Relaxed point defects in Sr4CuFe3O12 (Im-3m)

Each is one defect in a periodic cell, named by the atoms that it adds and removes. Nearby atoms may have rearranged, and its site needn't be the most stable one. Unless it was free, the lattice is the bulk crystal's, which may come from another functional.

One O vacancy (Cu4Fe12O47Sr16, net moment 40.2 μB), relaxed in r2SCAN:
79
Lattice="-7.6435 -7.6435 0 -7.6435 0 7.6435 15.2871 15.2871 -15.2871" pbc="T T T"
Sr 13.37 13.379 -13.379
Sr 9.549 9.615 -13.316
O 3.822 5.816 -11.455
O 5.719 7.644 -11.47
Fe 7.641 7.644 -11.469
O 7.628 9.55 -11.475
O 9.467 11.465 -11.465
Cu 11.459 11.465 -11.465
O 7.635 7.644 -9.656
Sr 5.725 9.571 -9.571
Sr 9.537 9.554 -9.554
O 7.628 11.475 -9.55
Sr 9.549 13.316 -9.615
O 3.822 3.832 -9.471
O 3.693 7.644 -9.476
O 1.902 3.821 -7.644
Fe 3.798 3.797 -7.644
O 0.076 5.734 -7.644
O 3.693 5.811 -7.644
Fe 3.95 7.644 -7.644
O 5.753 7.644 -7.644
O 3.693 9.476 -7.644
O 7.635 9.656 -7.644
O 5.719 11.47 -7.644
Fe 7.641 11.469 -7.644
O 3.822 3.832 -5.816
O 3.693 7.644 -5.811
O 3.822 11.455 -5.816
Sr -1.919 1.927 -5.716
Sr 1.893 1.911 -5.733
O -0.016 3.831 -5.737
Sr 1.906 5.672 -5.672
O 0.076 7.644 -5.734
O -0.009 0 -5.632
O -1.924 0 -3.817
Fe -0.003 0 -3.818
O -0.016 1.907 -3.812
O -1.845 3.822 -3.822
Fe -0.02 3.822 -3.822
O 1.824 3.822 -3.822
Cu 3.815 3.822 -3.822
O -0.016 5.737 -3.831
O 3.822 5.816 -3.832
O 1.902 7.644 -3.821
Fe 3.798 7.644 -3.797
O 3.822 9.471 -3.832
Sr 1.906 1.971 -1.971
Sr -1.918 -1.908 -1.908
O -3.854 0 -1.922
Sr -1.918 1.908 -1.908
O -0.016 3.812 -1.907
Sr -1.919 5.716 -1.927
Sr 1.893 5.733 -1.911
O -7.567 -5.734 0
O -5.742 -3.821 0
Fe -3.846 -3.797 0
O -3.854 -1.922 0
Cu -7.632 0 0
O -5.68 0 0
Fe -3.861 0 0
O -2.093 0 0
Cu -0.03 0 0
O -3.854 1.922 0
O -1.924 3.817 0
Fe -0.003 3.818 0
O -0.009 5.632 0
O -7.659 -3.831 1.907
Sr -9.562 -1.927 1.927
Sr -5.751 -1.911 1.911
O -3.854 0 1.922
Sr -1.918 1.908 1.908
O -11.465 -5.816 3.832
O -9.488 -3.822 3.822
Fe -7.664 -3.822 3.822
O -7.659 -1.907 3.831
O -5.742 0 3.821
Fe -3.846 0 3.797
O -7.567 0 5.734
O -11.465 -3.832 5.816
